Relaxed structures from a DFT study of an adlayer of CHC on Al-terminated γ-TiAl(110)

They can include metastable forms and reference structures, such as a clean host or a free molecule. Learned potentials proposed many of the starting structures, and made any amorphous part.

A slab (Al48C2HTi36), relaxed in rev-vdW-DF2 with the first 48 atoms held:
87
Lattice="12.1905 0 0 -4.0635 11.2331 0 0 0 27.5" pbc="T T F"
Al 0 1.404 6
Al 4.064 1.404 6
Al 8.127 1.404 6
Al 0 4.212 6
Al 4.064 4.212 6
Al 8.127 4.212 6
Al 0 7.021 6
Al 4.064 7.021 6
Al 8.127 7.021 6
Al 0 9.829 6
Al 4.064 9.829 6
Al 8.127 9.829 6
Ti 2.032 0 7.404
Ti 6.095 0 7.404
Ti 10.159 0 7.404
Ti 2.032 2.808 7.404
Ti 6.095 2.808 7.404
Ti 10.159 2.808 7.404
Ti -2.032 5.617 7.404
Ti 2.032 5.617 7.404
Ti 6.095 5.617 7.404
Ti -2.032 8.425 7.404
Ti 2.032 8.425 7.404
Ti 6.095 8.425 7.404
Al 0 1.404 8.808
Al 4.064 1.404 8.808
Al 8.127 1.404 8.808
Al 0 4.212 8.808
Al 4.064 4.212 8.808
Al 8.127 4.212 8.808
Al 0 7.021 8.808
Al 4.064 7.021 8.808
Al 8.127 7.021 8.808
Al 0 9.829 8.808
Al 4.064 9.829 8.808
Al 8.127 9.829 8.808
Ti 2.032 0 10.212
Ti 6.095 0 10.212
Ti 10.159 0 10.212
Ti 2.032 2.808 10.212
Ti 6.095 2.808 10.212
Ti 10.159 2.808 10.212
Ti -2.032 5.617 10.212
Ti 2.032 5.617 10.212
Ti 6.095 5.617 10.212
Ti -2.032 8.425 10.212
Ti 2.032 8.425 10.212
Ti 6.095 8.425 10.212
Al 0.029 1.383 11.61
Al 4.053 1.408 11.628
Al 8.133 1.423 11.635
Al 0.004 4.217 11.635
Al 4.041 4.227 11.636
Al 0.001 7.027 11.634
Al 4.048 7.025 11.634
Al 8.133 7.002 11.65
Al 0.011 9.832 11.635
Al 4.055 9.846 11.632
Al 8.14 9.809 11.627
Al 8.113 4.202 11.654
Ti 10.228 2.722 13.023
Ti 6.008 2.832 13.009
Ti 2.046 8.448 13.049
Ti 6.062 8.429 13.028
Ti -2.014 11.221 13.021
Ti 6.13 11.21 13.003
Ti 6.099 0.056 13.08
Ti 2.002 2.821 13.074
Ti 1.996 5.628 13.073
Ti 6.073 5.635 13.063
Ti 10.177 5.559 13.142
Ti -2.01 8.411 13.057
Al 0.074 1.343 14.34
Al 8.165 1.485 14.342
Al 4.038 1.422 14.363
Al 4.045 4.23 14.37
Al 4.047 7.035 14.357
Al 0.042 7.064 14.364
Al 8.093 7.076 14.357
Al 8.141 9.817 14.351
Al 0.005 9.851 14.359
Al 4.083 9.868 14.369
Al 0.011 4.214 14.461
Al 7.918 4.357 14.534
C 10.025 4.154 14.589
C 9.345 3.038 15.185
H 9.645 2.651 16.169

A slab (Al48C2HTi36), relaxed in rev-vdW-DF2 with the first 48 atoms held:
87
Lattice="12.1905 0 0 -4.0635 11.2331 0 0 0 27.5" pbc="T T F"
Al 0 1.404 6
Al 4.064 1.404 6
Al 8.127 1.404 6
Al 0 4.212 6
Al 4.064 4.212 6
Al 8.127 4.212 6
Al 0 7.021 6
Al 4.064 7.021 6
Al 8.127 7.021 6
Al 0 9.829 6
Al 4.064 9.829 6
Al 8.127 9.829 6
Ti 2.032 0 7.404
Ti 6.095 0 7.404
Ti 10.159 0 7.404
Ti 2.032 2.808 7.404
Ti 6.095 2.808 7.404
Ti 10.159 2.808 7.404
Ti -2.032 5.617 7.404
Ti 2.032 5.617 7.404
Ti 6.095 5.617 7.404
Ti -2.032 8.425 7.404
Ti 2.032 8.425 7.404
Ti 6.095 8.425 7.404
Al 0 1.404 8.808
Al 4.064 1.404 8.808
Al 8.127 1.404 8.808
Al 0 4.212 8.808
Al 4.064 4.212 8.808
Al 8.127 4.212 8.808
Al 0 7.021 8.808
Al 4.064 7.021 8.808
Al 8.127 7.021 8.808
Al 0 9.829 8.808
Al 4.064 9.829 8.808
Al 8.127 9.829 8.808
Ti 2.032 0 10.212
Ti 6.095 0 10.212
Ti 10.159 0 10.212
Ti 2.032 2.808 10.212
Ti 6.095 2.808 10.212
Ti 10.159 2.808 10.212
Ti -2.032 5.617 10.212
Ti 2.032 5.617 10.212
Ti 6.095 5.617 10.212
Ti -2.032 8.425 10.212
Ti 2.032 8.425 10.212
Ti 6.095 8.425 10.212
Al -0.005 1.395 11.641
Al 4.049 1.415 11.624
Al 8.135 1.386 11.643
Al 0.008 4.205 11.632
Al 4.062 4.233 11.632
Al 8.136 4.198 11.632
Al -0.002 7.006 11.617
Al 8.142 7.013 11.633
Al -0.015 9.84 11.617
Al 8.133 9.821 11.639
Al 4.075 7.041 11.662
Al 4.052 9.834 11.651
Ti 2.018 0.004 13.05
Ti 6.048 0.02 13.03
Ti 2.041 2.825 13.034
Ti 6.069 2.82 13.025
Ti -2.009 5.583 13.016
Ti 6.131 5.62 13.015
Ti -2.001 8.409 13.032
Ti 1.926 8.432 13.009
Ti 10.178 2.771 13.063
Ti 2.039 5.653 13.071
Ti 6.128 11.169 13.126
Ti 6.132 8.419 13.168
Al 0.042 1.412 14.367
Al 4.046 1.422 14.353
Al 8.081 1.443 14.352
Al 0.01 4.21 14.355
Al 4.081 4.218 14.365
Al 8.138 4.199 14.354
Al -0.012 7.01 14.365
Al 8.242 6.957 14.351
Al -0.016 9.84 14.364
Al 8.257 9.779 14.396
Al 4.007 7.015 14.462
Al 3.75 9.971 14.487
C 5.855 9.673 14.945
C 5.064 8.5 15.014
H 6.141 10.209 15.866

A slab (Al48C8H4Ti36), relaxed in rev-vdW-DF2 with the first 48 atoms held:
96
Lattice="12.1905 0 0 -4.0635 11.2331 0 0 0 27.5" pbc="T T F"
Al 0 1.404 6
Al 4.064 1.404 6
Al 8.127 1.404 6
Al 0 4.212 6
Al 4.064 4.212 6
Al 8.127 4.212 6
Al 0 7.021 6
Al 4.064 7.021 6
Al 8.127 7.021 6
Al 0 9.829 6
Al 4.064 9.829 6
Al 8.127 9.829 6
Ti 2.032 0 7.404
Ti 6.095 0 7.404
Ti 10.159 0 7.404
Ti 2.032 2.808 7.404
Ti 6.095 2.808 7.404
Ti 10.159 2.808 7.404
Ti -2.032 5.617 7.404
Ti 2.032 5.617 7.404
Ti 6.095 5.617 7.404
Ti -2.032 8.425 7.404
Ti 2.032 8.425 7.404
Ti 6.095 8.425 7.404
Al 0 1.404 8.808
Al 4.064 1.404 8.808
Al 8.127 1.404 8.808
Al 0 4.212 8.808
Al 4.064 4.212 8.808
Al 8.127 4.212 8.808
Al 0 7.021 8.808
Al 4.064 7.021 8.808
Al 8.127 7.021 8.808
Al 0 9.829 8.808
Al 4.064 9.829 8.808
Al 8.127 9.829 8.808
Ti 2.032 0 10.212
Ti 6.095 0 10.212
Ti 10.159 0 10.212
Ti 2.032 2.808 10.212
Ti 6.095 2.808 10.212
Ti 10.159 2.808 10.212
Ti -2.032 5.617 10.212
Ti 2.032 5.617 10.212
Ti 6.095 5.617 10.212
Ti -2.032 8.425 10.212
Ti 2.032 8.425 10.212
Ti 6.095 8.425 10.212
Al 0.018 1.393 11.628
Al 4.041 1.419 11.633
Al 8.157 1.402 11.638
Al 0.003 4.209 11.637
Al 4.035 4.224 11.639
Al 0.002 7.032 11.626
Al 4.049 7.015 11.633
Al 8.139 7.005 11.639
Al -0.032 9.841 11.609
Al 4.056 9.84 11.625
Al 8.155 9.814 11.631
Al 8.133 4.201 11.671
Ti 6.097 8.367 12.935
Ti 6.073 5.591 13.013
Ti 2.03 8.512 12.998
Ti 2.009 11.208 13.01
Ti 2.036 0.022 13.07
Ti 2.023 2.813 13.106
Ti 6.106 2.762 13.072
Ti 10.192 2.767 13.058
Ti -1.988 8.441 13.052
Ti 6.107 11.153 13.054
Ti -1.958 5.625 13.188
Ti 1.974 5.669 13.18
Al 0.037 1.395 14.332
Al 4.064 4.171 14.343
Al 8.026 7.146 14.341
Al -0.073 9.874 14.309
Al 4.071 1.426 14.427
Al 0.007 4.174 14.433
Al 0.042 7.135 14.441
Al 3.929 9.897 14.415
Al 8.336 1.624 14.492
Al 4.257 6.795 14.531
Al 8.239 9.924 14.507
C 6.264 1.443 14.565
C 10.062 4.254 14.621
Al 7.91 4.453 14.585
C 2.183 7.107 14.579
C 6.08 9.803 14.567
C 6.978 0.356 15.209
C 2.962 8.178 15.188
C 6.718 8.666 15.154
C 9.342 3.237 15.326
H 6.415 8.242 16.123
H 2.645 8.551 16.176
H 2.577 11.223 16.191
H 9.697 2.873 16.301

A slab (Al48C8H4Ti36), relaxed in rev-vdW-DF2 with the first 48 atoms held:
96
Lattice="12.1905 0 0 -4.0635 11.2331 0 0 0 27.5" pbc="T T F"
Al 0 1.404 6
Al 4.064 1.404 6
Al 8.127 1.404 6
Al 0 4.212 6
Al 4.064 4.212 6
Al 8.127 4.212 6
Al 0 7.021 6
Al 4.064 7.021 6
Al 8.127 7.021 6
Al 0 9.829 6
Al 4.064 9.829 6
Al 8.127 9.829 6
Ti 2.032 0 7.404
Ti 6.095 0 7.404
Ti 10.159 0 7.404
Ti 2.032 2.808 7.404
Ti 6.095 2.808 7.404
Ti 10.159 2.808 7.404
Ti -2.032 5.617 7.404
Ti 2.032 5.617 7.404
Ti 6.095 5.617 7.404
Ti -2.032 8.425 7.404
Ti 2.032 8.425 7.404
Ti 6.095 8.425 7.404
Al 0 1.404 8.808
Al 4.064 1.404 8.808
Al 8.127 1.404 8.808
Al 0 4.212 8.808
Al 4.064 4.212 8.808
Al 8.127 4.212 8.808
Al 0 7.021 8.808
Al 4.064 7.021 8.808
Al 8.127 7.021 8.808
Al 0 9.829 8.808
Al 4.064 9.829 8.808
Al 8.127 9.829 8.808
Ti 2.032 0 10.212
Ti 6.095 0 10.212
Ti 10.159 0 10.212
Ti 2.032 2.808 10.212
Ti 6.095 2.808 10.212
Ti 10.159 2.808 10.212
Ti -2.032 5.617 10.212
Ti 2.032 5.617 10.212
Ti 6.095 5.617 10.212
Ti -2.032 8.425 10.212
Ti 2.032 8.425 10.212
Ti 6.095 8.425 10.212
Al 0.025 1.434 11.645
Al 4.092 1.373 11.613
Al 8.126 1.395 11.633
Al -0.018 4.201 11.641
Al 4.073 4.229 11.618
Al 8.079 4.214 11.637
Al 0.007 7.005 11.642
Al 4.059 7.026 11.627
Al 8.104 7.027 11.628
Al -0.003 9.808 11.627
Al 4.078 9.829 11.629
Al 8.138 9.848 11.646
Ti 10.057 2.835 12.981
Ti 10.129 5.601 13.008
Ti 6.117 8.388 13.042
Ti 2.076 11.153 13.024
Ti 2.061 0.004 13.051
Ti 10.189 0.012 13.104
Ti 2.182 2.749 13.059
Ti 2.012 5.592 13.06
Ti 6.061 5.638 13.089
Ti -2.06 8.409 13.057
Ti 2.046 8.434 13.055
Ti 6.026 2.761 13.165
Al 0.061 1.574 14.32
Al 8.076 4.279 14.343
Al 4.025 7.06 14.335
Al -0.029 9.846 14.32
Al 4.087 1.333 14.434
Al 4.021 4.303 14.43
Al 8.027 7.125 14.426
Al 4.022 9.889 14.417
C 1.822 4.25 14.54
Al -0.276 4.42 14.469
C 6.22 1.351 14.594
Al 8.332 1.629 14.577
C -2.015 7.105 14.579
Al 0.162 7.22 14.553
C 6.172 9.888 14.596
Al 8.318 10.09 14.572
C 6.981 0.315 15.243
C 1.125 3.166 15.187
C -1.321 6.056 15.277
C 6.914 8.843 15.254
H 1.426 2.82 16.186
H 6.593 8.434 16.222
H 2.598 11.149 16.216
H -1.679 5.689 16.251

A slab (Al48C8H4Ti36), relaxed in rev-vdW-DF2 with the first 48 atoms held:
96
Lattice="12.1905 0 0 -4.0635 11.2331 0 0 0 27.5" pbc="T T F"
Al 0 1.404 6
Al 4.064 1.404 6
Al 8.127 1.404 6
Al 0 4.212 6
Al 4.064 4.212 6
Al 8.127 4.212 6
Al 0 7.021 6
Al 4.064 7.021 6
Al 8.127 7.021 6
Al 0 9.829 6
Al 4.064 9.829 6
Al 8.127 9.829 6
Ti 2.032 0 7.404
Ti 6.095 0 7.404
Ti 10.159 0 7.404
Ti 2.032 2.808 7.404
Ti 6.095 2.808 7.404
Ti 10.159 2.808 7.404
Ti -2.032 5.617 7.404
Ti 2.032 5.617 7.404
Ti 6.095 5.617 7.404
Ti -2.032 8.425 7.404
Ti 2.032 8.425 7.404
Ti 6.095 8.425 7.404
Al 0 1.404 8.808
Al 4.064 1.404 8.808
Al 8.127 1.404 8.808
Al 0 4.212 8.808
Al 4.064 4.212 8.808
Al 8.127 4.212 8.808
Al 0 7.021 8.808
Al 4.064 7.021 8.808
Al 8.127 7.021 8.808
Al 0 9.829 8.808
Al 4.064 9.829 8.808
Al 8.127 9.829 8.808
Ti 2.032 0 10.212
Ti 6.095 0 10.212
Ti 10.159 0 10.212
Ti 2.032 2.808 10.212
Ti 6.095 2.808 10.212
Ti 10.159 2.808 10.212
Ti -2.032 5.617 10.212
Ti 2.032 5.617 10.212
Ti 6.095 5.617 10.212
Ti -2.032 8.425 10.212
Ti 2.032 8.425 10.212
Ti 6.095 8.425 10.212
Al 0.028 4.216 11.607
Al 4.051 4.193 11.627
Al 8.126 4.218 11.617
Al 0.03 7.03 11.625
Al 4.032 7.039 11.605
Al 8.125 6.999 11.624
Al -0.006 1.403 11.662
Al 4.046 1.387 11.65
Al 8.129 1.418 11.656
Al -0.007 9.838 11.651
Al 4.081 9.841 11.661
Al 8.128 9.819 11.653
Ti -1.973 5.579 12.927
Ti 10.161 2.88 12.989
Ti 2.091 5.623 13.004
Ti 6.032 5.661 13.005
Ti 6.123 8.325 13.002
Ti 1.957 0.025 13.103
Ti 2.035 2.837 13.141
Ti 6.09 2.837 13.095
Ti -2.041 8.354 13.092
Ti 2.015 8.449 13.078
Ti 2.089 11.22 13.091
Ti 6.119 11.214 13.335
Al 4.034 1.37 14.349
Al 0.008 4.355 14.319
Al 3.973 7.011 14.304
Al -0.005 9.887 14.346
Al 8.303 4.013 14.429
Al 4.085 4.2 14.447
Al 8.012 6.998 14.412
Al 4.06 9.741 14.449
Al 0.027 1.499 14.467
Al 0.128 7.151 14.524
Al 7.944 1.272 14.6
C 10.105 1.503 14.61
C 6.267 4.21 14.559
C -2.019 6.965 14.574
C 6.205 9.687 14.608
Al 8.337 9.942 14.602
C -1.339 5.833 15.149
C 7.002 5.314 15.174
C 6.954 8.627 15.232
C 9.376 2.518 15.311
H -1.635 5.405 16.119
H 6.678 5.679 16.161
H 6.613 8.21 16.194
H 9.748 2.906 16.273

A slab (Al48C8H4Ti36), relaxed in rev-vdW-DF2 with the first 48 atoms held:
96
Lattice="12.1905 0 0 -4.0635 11.2331 0 0 0 27.5" pbc="T T F"
Al 0 1.404 6
Al 4.064 1.404 6
Al 8.127 1.404 6
Al 0 4.212 6
Al 4.064 4.212 6
Al 8.127 4.212 6
Al 0 7.021 6
Al 4.064 7.021 6
Al 8.127 7.021 6
Al 0 9.829 6
Al 4.064 9.829 6
Al 8.127 9.829 6
Ti 2.032 0 7.404
Ti 6.095 0 7.404
Ti 10.159 0 7.404
Ti 2.032 2.808 7.404
Ti 6.095 2.808 7.404
Ti 10.159 2.808 7.404
Ti -2.032 5.617 7.404
Ti 2.032 5.617 7.404
Ti 6.095 5.617 7.404
Ti -2.032 8.425 7.404
Ti 2.032 8.425 7.404
Ti 6.095 8.425 7.404
Al 0 1.404 8.808
Al 4.064 1.404 8.808
Al 8.127 1.404 8.808
Al 0 4.212 8.808
Al 4.064 4.212 8.808
Al 8.127 4.212 8.808
Al 0 7.021 8.808
Al 4.064 7.021 8.808
Al 8.127 7.021 8.808
Al 0 9.829 8.808
Al 4.064 9.829 8.808
Al 8.127 9.829 8.808
Ti 2.032 0 10.212
Ti 6.095 0 10.212
Ti 10.159 0 10.212
Ti 2.032 2.808 10.212
Ti 6.095 2.808 10.212
Ti 10.159 2.808 10.212
Ti -2.032 5.617 10.212
Ti 2.032 5.617 10.212
Ti 6.095 5.617 10.212
Ti -2.032 8.425 10.212
Ti 2.032 8.425 10.212
Ti 6.095 8.425 10.212
Al 4.079 1.362 11.619
Al 8.134 1.42 11.63
Al 0.002 4.224 11.618
Al 4.053 4.21 11.622
Al 8.099 4.225 11.611
Al 0.036 7.029 11.644
Al 4.051 7.014 11.623
Al 8.109 7.022 11.626
Al 0.024 9.836 11.646
Al -0.023 1.417 11.659
Al 4.106 9.835 11.663
Al 8.104 9.825 11.662
Ti 10.117 2.945 12.93
Ti 2.08 2.732 13.027
Ti 6.015 2.794 13.011
Ti -2.029 5.656 12.987
Ti 6.106 8.296 13.046
Ti -2.099 11.228 13.049
Ti 6.223 0.011 13.086
Ti 2.03 5.583 13.073
Ti 6.048 5.572 13.11
Ti -2.023 8.423 13.063
Ti 2.078 8.465 13.082
Ti 10.168 0.052 13.372
Al 4.096 1.349 14.318
Al 8.077 4.187 14.325
Al 4.029 6.988 14.338
Al 0.028 9.93 14.328
Al 0.057 1.533 14.416
Al 4.021 4.199 14.446
Al 8.079 7.056 14.425
C 1.839 4.222 14.544
Al -0.2 4.521 14.454
Al 4.081 9.771 14.469
Al 7.972 1.401 14.552
C 10.087 1.645 14.599
C -1.984 7.124 14.588
Al 0.178 7.272 14.562
C 6.218 9.713 14.607
Al 8.357 9.984 14.605
C 9.412 2.785 15.15
C 1.06 3.185 15.216
C -1.283 6.078 15.287
C 6.989 8.681 15.26
H 9.727 3.214 16.116
H 1.381 2.847 16.212
H 6.655 8.281 16.228
H -1.643 5.709 16.26

A slab (Al48C12H6Ti36), relaxed in rev-vdW-DF2 with the first 48 atoms held:
102
Lattice="12.1905 0 0 -4.0635 11.2331 0 0 0 27.5" pbc="T T F"
Al 0 1.404 6
Al 4.064 1.404 6
Al 8.127 1.404 6
Al 0 4.212 6
Al 4.064 4.212 6
Al 8.127 4.212 6
Al 0 7.021 6
Al 4.064 7.021 6
Al 8.127 7.021 6
Al 0 9.829 6
Al 4.064 9.829 6
Al 8.127 9.829 6
Ti 2.032 0 7.404
Ti 6.095 0 7.404
Ti 10.159 0 7.404
Ti 2.032 2.808 7.404
Ti 6.095 2.808 7.404
Ti 10.159 2.808 7.404
Ti -2.032 5.617 7.404
Ti 2.032 5.617 7.404
Ti 6.095 5.617 7.404
Ti -2.032 8.425 7.404
Ti 2.032 8.425 7.404
Ti 6.095 8.425 7.404
Al 0 1.404 8.808
Al 4.064 1.404 8.808
Al 8.127 1.404 8.808
Al 0 4.212 8.808
Al 4.064 4.212 8.808
Al 8.127 4.212 8.808
Al 0 7.021 8.808
Al 4.064 7.021 8.808
Al 8.127 7.021 8.808
Al 0 9.829 8.808
Al 4.064 9.829 8.808
Al 8.127 9.829 8.808
Ti 2.032 0 10.212
Ti 6.095 0 10.212
Ti 10.159 0 10.212
Ti 2.032 2.808 10.212
Ti 6.095 2.808 10.212
Ti 10.159 2.808 10.212
Ti -2.032 5.617 10.212
Ti 2.032 5.617 10.212
Ti 6.095 5.617 10.212
Ti -2.032 8.425 10.212
Ti 2.032 8.425 10.212
Ti 6.095 8.425 10.212
Al -0.013 1.397 11.643
Al 4.066 1.365 11.62
Al 8.134 1.427 11.64
Al 0.041 4.206 11.639
Al 8.127 4.221 11.617
Al 4.029 7.04 11.624
Al 8.115 6.981 11.616
Al -0.011 9.848 11.622
Al 4.087 9.832 11.641
Al 8.119 9.804 11.626
Al 4.014 4.202 11.655
Al 0.061 7.014 11.666
Ti 6.172 0.009 13.038
Ti 10.156 2.874 12.96
Ti -1.977 5.62 12.97
Ti 6.016 5.598 13.041
Ti 6.145 8.313 12.957
Ti -2.117 11.194 13.037
Ti 2.056 2.683 13.067
Ti 6.076 2.825 13.128
Ti -2.032 8.364 13.06
Ti 2.016 8.543 13.052
Ti 6.111 11.199 13.329
Ti 2.051 5.617 13.356
Al 4.062 1.303 14.315
Al -0.047 9.916 14.31
Al 0.059 1.431 14.408
Al 8.365 4.041 14.417
Al 7.969 6.961 14.415
Al 4.04 9.765 14.407
Al 4.055 4.081 14.481
Al -0.256 4.449 14.498
Al 4.244 6.856 14.516
Al 7.962 1.3 14.585
C 10.141 1.5 14.584
C 1.78 4.122 14.627
C 6.329 4.126 14.605
C -2.16 7.025 14.585
C 2.196 7.168 14.644
Al 0.084 7.263 14.627
C 6.166 9.659 14.59
Al 8.319 9.877 14.574
C 6.996 5.243 15.218
C 6.889 8.589 15.215
C 9.432 2.524 15.287
C 1.008 3.088 15.266
C -1.352 6.062 15.321
C 2.985 8.195 15.289
H 9.812 2.909 16.248
H 6.704 5.581 16.225
H 6.535 8.172 16.176
H 1.296 2.745 16.272
H -1.73 5.632 16.264
H 2.677 8.583 16.271

A slab (Al48C12H6Ti36), relaxed in rev-vdW-DF2 with the first 48 atoms held:
102
Lattice="12.1905 0 0 -4.0635 11.2331 0 0 0 27.5" pbc="T T F"
Al 0 1.404 6
Al 4.064 1.404 6
Al 8.127 1.404 6
Al 0 4.212 6
Al 4.064 4.212 6
Al 8.127 4.212 6
Al 0 7.021 6
Al 4.064 7.021 6
Al 8.127 7.021 6
Al 0 9.829 6
Al 4.064 9.829 6
Al 8.127 9.829 6
Ti 2.032 0 7.404
Ti 6.095 0 7.404
Ti 10.159 0 7.404
Ti 2.032 2.808 7.404
Ti 6.095 2.808 7.404
Ti 10.159 2.808 7.404
Ti -2.032 5.617 7.404
Ti 2.032 5.617 7.404
Ti 6.095 5.617 7.404
Ti -2.032 8.425 7.404
Ti 2.032 8.425 7.404
Ti 6.095 8.425 7.404
Al 0 1.404 8.808
Al 4.064 1.404 8.808
Al 8.127 1.404 8.808
Al 0 4.212 8.808
Al 4.064 4.212 8.808
Al 8.127 4.212 8.808
Al 0 7.021 8.808
Al 4.064 7.021 8.808
Al 8.127 7.021 8.808
Al 0 9.829 8.808
Al 4.064 9.829 8.808
Al 8.127 9.829 8.808
Ti 2.032 0 10.212
Ti 6.095 0 10.212
Ti 10.159 0 10.212
Ti 2.032 2.808 10.212
Ti 6.095 2.808 10.212
Ti 10.159 2.808 10.212
Ti -2.032 5.617 10.212
Ti 2.032 5.617 10.212
Ti 6.095 5.617 10.212
Ti -2.032 8.425 10.212
Ti 2.032 8.425 10.212
Ti 6.095 8.425 10.212
Al 0.04 4.214 11.611
Al 8.121 4.195 11.629
Al 0.022 7.017 11.637
Al 4.063 7.041 11.609
Al 8.128 6.983 11.6
Al -0.049 9.83 11.624
Al 4.085 9.813 11.636
Al 8.134 9.841 11.635
Al 0.006 1.404 11.672
Al 4.042 1.401 11.663
Al 8.129 1.406 11.669
Al 4.072 4.198 11.657
Ti -1.974 5.576 12.943
Ti 6.191 8.348 12.94
Ti 10.197 2.883 12.991
Ti 6.084 5.645 12.991
Ti 1.999 8.467 13.04
Ti 2.048 11.113 12.953
Ti 2.003 0.017 13.118
Ti 2.095 5.678 13.145
Ti -2.082 8.334 13.068
Ti 2.041 2.847 13.169
Ti 10.1 0.011 13.316
Ti 6.103 2.715 13.287
Al -0.019 4.348 14.333
Al -0.147 9.823 14.311
Al 8.334 4.026 14.448
Al 7.978 6.993 14.416
Al 3.932 9.798 14.436
Al 3.97 1.338 14.487
Al 0.046 1.47 14.471
Al 4.11 4.165 14.456
Al 4.254 6.845 14.458
Al 8.264 9.925 14.546
C 6.285 4.216 14.591
C -2.141 6.946 14.563
C 2.206 7.048 14.619
Al 0.094 7.164 14.583
C 6.09 9.703 14.586
C 6.023 1.196 14.671
Al 8.083 1.34 14.654
C 10.162 1.503 14.661
C 7.019 5.305 15.199
C -1.326 5.924 15.213
C 2.955 8.123 15.243
C 6.831 8.637 15.193
C 6.667 0.049 15.251
C 9.492 2.587 15.334
H -1.662 5.445 16.145
H 2.172 10.769 16.123
H 9.92 3.028 16.248
H 6.704 5.667 16.192
H 6.517 8.203 16.158
H 2.648 8.49 16.235

A slab (Al48C12H6Ti36), relaxed in rev-vdW-DF2 with the first 48 atoms held:
102
Lattice="12.1905 0 0 -4.0635 11.2331 0 0 0 27.5" pbc="T T F"
Al 0 1.404 6
Al 4.064 1.404 6
Al 8.127 1.404 6
Al 0 4.212 6
Al 4.064 4.212 6
Al 8.127 4.212 6
Al 0 7.021 6
Al 4.064 7.021 6
Al 8.127 7.021 6
Al 0 9.829 6
Al 4.064 9.829 6
Al 8.127 9.829 6
Ti 2.032 0 7.404
Ti 6.095 0 7.404
Ti 10.159 0 7.404
Ti 2.032 2.808 7.404
Ti 6.095 2.808 7.404
Ti 10.159 2.808 7.404
Ti -2.032 5.617 7.404
Ti 2.032 5.617 7.404
Ti 6.095 5.617 7.404
Ti -2.032 8.425 7.404
Ti 2.032 8.425 7.404
Ti 6.095 8.425 7.404
Al 0 1.404 8.808
Al 4.064 1.404 8.808
Al 8.127 1.404 8.808
Al 0 4.212 8.808
Al 4.064 4.212 8.808
Al 8.127 4.212 8.808
Al 0 7.021 8.808
Al 4.064 7.021 8.808
Al 8.127 7.021 8.808
Al 0 9.829 8.808
Al 4.064 9.829 8.808
Al 8.127 9.829 8.808
Ti 2.032 0 10.212
Ti 6.095 0 10.212
Ti 10.159 0 10.212
Ti 2.032 2.808 10.212
Ti 6.095 2.808 10.212
Ti 10.159 2.808 10.212
Ti -2.032 5.617 10.212
Ti 2.032 5.617 10.212
Ti 6.095 5.617 10.212
Ti -2.032 8.425 10.212
Ti 2.032 8.425 10.212
Ti 6.095 8.425 10.212
Al 4.059 1.365 11.599
Al 0.029 4.2 11.645
Al 4.047 4.218 11.625
Al 8.103 4.221 11.63
Al 8.122 6.982 11.599
Al -0.024 9.837 11.63
Al 4.093 9.817 11.645
Al 8.111 9.834 11.625
Al -0.011 1.413 11.654
Al 8.169 1.411 11.654
Al 0.042 7.028 11.653
Al 4.052 7.029 11.655
Ti 2.137 2.703 12.958
Ti -1.958 5.601 12.998
Ti 6.049 5.569 13.033
Ti 6.2 8.32 12.959
Ti -2.078 11.186 13.033
Ti 2.105 11.217 12.998
Ti 6.054 2.723 13.068
Ti 10.136 2.935 13.064
Ti -2.073 8.339 13.067
Ti 2.01 8.552 13.063
Ti 10.108 0.022 13.309
Ti 1.98 5.639 13.309
Al 8.014 4.288 14.326
Al -0.112 9.905 14.326
Al 3.943 1.377 14.41
Al 8.007 6.993 14.41
Al 0.242 1.261 14.51
Al 4.208 4.233 14.547
Al -0.146 4.283 14.476
Al 4.305 6.878 14.511
Al 8.271 9.85 14.547
Al 3.918 9.899 14.476
C 6.046 1.407 14.593
C 10.371 1.51 14.619
Al 8.239 1.658 14.644
C 1.996 4.098 14.602
C -2.081 7.024 14.593
C 2.243 7.126 14.619
Al 0.111 7.275 14.644
C 6.059 9.715 14.603
C 11.126 2.583 15.244
C 2.724 3.041 15.232
C 2.999 8.199 15.244
C 6.787 8.658 15.232
C 6.841 0.392 15.265
C -1.286 6.008 15.265
H 2.404 2.589 16.183
H -1.642 5.555 16.205
H 6.468 8.206 16.184
H 2.422 11.172 16.204
H 10.823 2.906 16.254
H 2.696 8.522 16.254
